Relaxed structures from a DFT study of gaseous SbO; name: antimony monoxide

They can include metastable forms and fragments. An ion may have rearranged or come apart. Learned potentials proposed many of the starting structures.

The neutral form of SbO (1 O and 1 Sb atoms, doublet), relaxed in ωB97X-D3(BJ):
2
pbc="F F F"
Sb 0.822 0.215 -0.292
O -0.822 -0.215 0.292

The cation of SbO (1 O and 1 Sb atoms, charge +1, singlet), relaxed in ωB97X-D3(BJ):
2
pbc="F F F"
Sb 0.786 0.211 -0.314
O -0.786 -0.211 0.314

The anion of SbO (1 O and 1 Sb atoms, charge -1, triplet), relaxed in ωB97X-D3(BJ):
2
pbc="F F F"
Sb 0.848 0.189 -0.334
O -0.848 -0.189 0.334
